Relaxed structures: P42/mnm MoO2(101) on P63/mmc Mg(0001)

4 cells of MoO2(101) on 13 of Mg(0001), with [1-2-1] along [7-5-20]; the film is strained by +1.0% and −0.1% in the plane and −0.1% along its normal. The learned potential PET-MAD placed the film on the substrate, for up to three pairs of terminations. DFT then relaxed up to 6 Å on each side of the interface, with the rest of the substrate held and the rest of the film rigid, and the same atoms of each slab alone.

The interface (65 Mg, 40 Mo and 80 O atoms), relaxed in r2SCAN+rVV10:
185
Lattice="-3.1418 10.8834 0 -7.8544 -8.1625 0 0 0 36" pbc="T T F"
Mg -7.854 -4.534 6.567
Mg -4.713 -4.534 6.567
Mg -9.425 -1.814 6.567
Mg -6.283 -1.814 6.567
Mg -3.142 -1.814 6.567
Mg -7.854 0.907 6.567
Mg -4.713 0.907 6.567
Mg -1.571 0.907 6.567
Mg -9.425 3.628 6.567
Mg -6.283 3.628 6.567
Mg -3.142 3.628 6.567
Mg -4.713 6.349 6.567
Mg -3.142 9.07 6.567
Mg -7.853 -6.35 9.183
Mg -6.282 -3.629 9.183
Mg -7.853 -0.908 9.183
Mg -4.711 -0.908 9.183
Mg -1.57 -0.908 9.183
Mg -9.424 1.813 9.183
Mg -6.282 1.813 9.183
Mg -3.14 1.813 9.183
Mg -7.853 4.534 9.183
Mg -4.711 4.534 9.183
Mg -1.57 4.534 9.183
Mg -6.282 7.254 9.183
Mg -3.14 7.254 9.183
Mg -7.854 -4.535 11.78
Mg -4.713 -4.535 11.78
Mg -9.425 -1.814 11.78
Mg -6.284 -1.814 11.78
Mg -3.142 -1.814 11.78
Mg -7.854 0.907 11.78
Mg -4.713 0.907 11.78
Mg -1.571 0.907 11.78
Mg -9.425 3.628 11.78
Mg -6.284 3.628 11.78
Mg -3.142 3.628 11.78
Mg -4.713 6.349 11.78
Mg -3.142 9.069 11.78
Mg -3.198 1.835 14.246
Mg -7.885 -6.383 14.344
Mg -7.845 -0.913 14.293
Mg -1.626 -0.863 14.345
Mg -9.488 1.842 14.293
Mg -1.508 4.463 14.253
Mg -3.131 7.151 14.273
Mg -6.229 -3.579 14.358
Mg -4.795 4.534 14.376
Mg -6.23 7.297 14.401
Mg -6.293 1.877 14.518
Mg -7.941 4.562 14.509
Mg -4.658 -0.835 14.623
Mg -3.418 8.809 16.648
Mg -8.082 0.775 16.729
Mg -3.035 3.638 16.667
Mg -9.414 -1.957 16.779
Mg -7.659 -4.809 16.939
Mg -6.425 -1.687 16.934
Mg -1.792 1.06 16.933
Mg -4.672 -4.099 17.021
Mg -4.582 6.204 17.097
Mg -9.752 3.068 17.273
Mg -6.633 4.048 17.418
Mg -4.867 1.252 17.842
Mg -2.708 -1.589 17.968
O -3.087 2.198 18.076
O -4.388 7.855 18.233
O -7.945 -6.683 18.313
O -4.119 -2.785 18.529
O -5.629 2.934 18.691
O -8.323 3.49 18.656
O -9.384 -1.534 18.758
O -6.71 -1.894 18.921
Mo -10.108 0.18 19.069
Mo -6.06 -5.709 19.168
Mo -8.271 -3.027 19.185
Mo -7.344 1.889 19.262
Mo -6.22 6.56 19.344
Mo -3.779 3.71 19.365
Mo -5.101 -1.19 19.504
Mo -1.276 0.348 19.542
O -5.649 0.578 19.828
O -4.609 5.334 19.84
O -2.92 -0.678 19.908
O -3.073 9.959 19.93
O -1.91 4.057 20.023
O -6.867 -4.284 20.119
O -8.46 0.648 20.151
O -7.423 5.449 20.173
O -1.319 1.512 21.048
O -3.934 2.514 20.974
O -5.558 7.62 20.981
O -5.03 -2.325 21.099
O -6.809 2.79 21.096
O -9.438 3.933 21.075
O -2.757 7.301 21.065
O -7.991 -2.022 21.151
Mo -5.427 1.453 21.843
Mo -10.842 2.807 21.823
Mo -4.214 6.268 21.806
Mo -6.63 -3.343 21.902
Mo -3.221 -1.659 21.855
Mo -8.758 -0.372 21.852
Mo -2.113 3.133 21.855
Mo -7.606 4.425 21.897
O -8.176 -4.369 22.431
O -1.436 -0.977 22.396
O -4.131 0.003 22.372
O -6.961 0.356 22.383
O -9.632 1.358 22.421
O -3.004 4.782 22.395
O -5.807 5.165 22.388
O -5.363 -4.796 22.451
O -7.919 -6.954 23.45
O -4.388 7.33 23.444
O -3.92 -2.591 23.453
O -6.745 -2.187 23.504
O -9.432 -1.236 23.5
O -2.762 2.183 23.473
O -5.572 2.566 23.451
O -8.251 3.517 23.512
Mo -5.477 -3.619 24.043
Mo -2.139 -1.921 24.046
Mo -7.636 -0.561 24.046
Mo -4.299 1.142 24.043
Mo -9.797 2.503 24.043
Mo -0.96 2.84 24.046
Mo -6.458 4.2 24.046
Mo -3.121 5.904 24.043
O -6.954 -4.77 24.781
O -2.914 -0.218 24.787
O -5.776 -0.009 24.781
O -8.412 1.142 24.787
O -1.735 4.543 24.787
O -4.598 4.753 24.781
O -7.233 5.904 24.787
O -3.42 9.514 24.781
O -5.207 -2.663 25.817
O -7.845 -1.534 25.818
O -1.169 1.867 25.818
O -4.029 2.098 25.817
O -6.667 3.227 25.818
O -9.527 3.459 25.817
O -2.851 6.86 25.817
O -5.489 7.988 25.818
Mo -7.176 -5.796 26.57
Mo -9.304 -2.61 26.571
Mo -5.997 -1.035 26.57
Mo -2.628 0.791 26.571
Mo -8.126 2.152 26.571
Mo -4.819 3.727 26.57
Mo -6.948 6.913 26.571
Mo -3.641 8.488 26.57
O -5.373 -5.058 27.127
O -8.053 -4.101 27.121
O -1.377 -0.699 27.121
O -4.195 -0.297 27.127
O -6.875 0.661 27.121
O -9.693 1.063 27.127
O -3.016 4.465 27.127
O -5.697 5.422 27.121
O -7.783 -6.711 28.273
O -3.914 -2.876 28.275
O -6.605 -1.95 28.273
O -9.412 -1.515 28.275
O -2.736 1.886 28.275
O -5.427 2.812 28.273
O -8.234 3.246 28.275
O -4.249 7.573 28.273
Mo -5.989 -5.856 28.736
Mo -8.228 -3.11 28.732
Mo -4.811 -1.095 28.736
Mo -1.552 0.291 28.732
Mo -7.05 1.652 28.732
Mo -3.633 3.667 28.736
Mo -5.872 6.413 28.732
Mo -2.455 8.428 28.736
O -6.921 -4.418 29.461
O -3.047 -0.543 29.463
O -5.743 0.343 29.461
O -8.545 0.818 29.463
O -1.868 4.219 29.463
O -4.565 5.105 29.461
O -7.367 5.579 29.463
O -3.386 9.866 29.461

The strained slab of P42/mnm MoO2(101) alone (40 Mo and 80 O atoms), relaxed in r2SCAN+rVV10:
120
Lattice="-3.1418 10.8834 0 -7.8544 -8.1625 0 0 0 24" pbc="T T F"
O -7.829 -6.758 6.734
O -3.932 -2.795 6.735
O -6.651 -1.996 6.736
O -9.429 -1.436 6.735
O -2.754 1.965 6.734
O -5.472 2.766 6.735
O -8.252 3.326 6.736
O -4.295 7.527 6.734
Mo -6.192 -6.074 7.276
Mo -8.299 -2.803 7.277
Mo -5.013 -1.312 7.276
Mo -1.624 0.598 7.275
Mo -7.121 1.958 7.278
Mo -3.834 3.449 7.279
Mo -5.944 6.72 7.276
Mo -2.658 8.21 7.276
O -6.79 -4.362 7.893
O -2.951 -0.637 7.894
O -5.613 0.401 7.889
O -8.45 0.723 7.89
O -1.776 4.124 7.889
O -4.435 5.162 7.89
O -7.271 5.485 7.892
O -3.254 9.921 7.893
O -5.121 -2.212 8.985
O -7.975 -1.957 8.985
O -1.298 1.445 8.984
O -3.942 2.548 8.985
O -6.797 2.805 8.985
O -9.44 3.91 8.985
O -2.764 7.31 8.984
O -5.619 7.566 8.984
Mo -6.597 -3.342 9.74
Mo -3.256 -1.629 9.742
Mo -8.755 -0.269 9.741
Mo -5.42 1.419 9.74
Mo -10.917 2.78 9.739
Mo -2.078 3.132 9.741
Mo -7.576 4.493 9.741
Mo -4.241 6.181 9.74
O -5.305 -4.751 10.29
O -8.133 -4.385 10.292
O -1.457 -0.983 10.291
O -4.128 0.009 10.291
O -6.955 0.377 10.29
O -9.626 1.37 10.29
O -2.95 4.77 10.289
O -5.777 5.138 10.291
O -7.939 -6.955 11.351
O -3.936 -2.569 11.352
O -6.76 -2.194 11.351
O -9.434 -1.209 11.351
O -2.758 2.192 11.351
O -5.583 2.567 11.351
O -8.256 3.553 11.351
O -4.405 7.329 11.35
Mo -5.479 -3.611 11.924
Mo -2.14 -1.913 11.926
Mo -7.638 -0.552 11.926
Mo -4.301 1.151 11.924
Mo -9.799 2.511 11.924
Mo -0.962 2.849 11.926
Mo -6.46 4.209 11.926
Mo -3.123 5.912 11.924
O -6.956 -4.761 12.662
O -2.915 -0.209 12.667
O -5.778 0 12.662
O -8.414 1.151 12.667
O -1.737 4.552 12.667
O -4.6 4.762 12.662
O -7.235 5.912 12.667
O -3.422 9.523 12.662
O -5.209 -2.654 13.698
O -7.847 -1.526 13.698
O -1.171 1.875 13.698
O -4.031 2.107 13.698
O -6.669 3.236 13.698
O -9.529 3.468 13.698
O -2.853 6.869 13.698
O -5.491 7.997 13.698
Mo -7.177 -5.787 14.451
Mo -9.306 -2.601 14.451
Mo -5.999 -1.026 14.451
Mo -2.63 0.8 14.451
Mo -8.128 2.16 14.451
Mo -4.821 3.736 14.451
Mo -6.95 6.922 14.451
Mo -3.643 8.497 14.451
O -5.375 -5.05 15.008
O -8.055 -4.092 15.001
O -1.379 -0.691 15.001
O -4.197 -0.288 15.008
O -6.877 0.67 15.001
O -9.695 1.072 15.008
O -3.018 4.473 15.008
O -5.698 5.431 15.001
O -7.785 -6.702 16.153
O -3.916 -2.867 16.155
O -6.607 -1.941 16.153
O -9.414 -1.507 16.155
O -2.738 1.894 16.155
O -5.429 2.82 16.153
O -8.236 3.255 16.155
O -4.25 7.582 16.153
Mo -5.991 -5.848 16.616
Mo -8.23 -3.101 16.613
Mo -4.813 -1.086 16.616
Mo -1.554 0.3 16.613
Mo -7.052 1.66 16.613
Mo -3.635 3.675 16.616
Mo -5.873 6.422 16.613
Mo -2.457 8.437 16.616
O -6.923 -4.409 17.341
O -3.048 -0.534 17.344
O -5.745 0.352 17.341
O -8.547 0.826 17.344
O -1.87 4.228 17.344
O -4.566 5.113 17.341
O -7.368 5.588 17.344
O -3.388 9.875 17.341
